Relaxed crystal structures

V2Co3Si (P63/mmc), no spin, relaxed in r2SCAN:
{"group": "P6_3/mmc", "cell": {"a": 4.66, "c": 7.177}, "sites": [["V", "4f", "1/3", "2/3", 0.0635], ["Co", "6h", 0.828, 0.656, 0.25], ["Si", "2a", 0, 0, 0]]}

Lu2Co3Si (P63/mmc), relaxed in r2SCAN:
{"group": "P6_3/mmc", "cell": {"a": 5.029, "c": 8.159}, "sites": [["Lu", "4f", "1/3", "2/3", 0.0666], ["Co", "6h", 0.8281, 0.6562, 0.25], ["Si", "2a", 0, 0, 0]]}

Lu2Co3Si (P63/mmc), no spin, relaxed in r2SCAN:
{"group": "P6_3/mmc", "cell": {"a": 5.109, "c": 7.564}, "sites": [["Lu", "4f", "1/3", "2/3", 0.0601], ["Co", "6h", 0.8321, 0.6642, 0.25], ["Si", "2a", 0, 0, 0]]}

Np2Co3Si (P63/mmc), relaxed in r2SCAN:
{"group": "P6_3/mmc", "cell": {"a": 5.2, "c": 7.313}, "sites": [["Np", "4f", "1/3", "2/3", 0.0645], ["Co", "6h", 0.8318, 0.6636, 0.25], ["Si", "2a", 0, 0, 0]]}

Pa2Co3Si (P63/mmc), relaxed in r2SCAN:
{"group": "P6_3/mmc", "cell": {"a": 5.144, "c": 7.655}, "sites": [["Pa", "4f", "1/3", "2/3", 0.063], ["Co", "6h", 0.8346, 0.6692, 0.25], ["Si", "2a", 0, 0, 0]]}
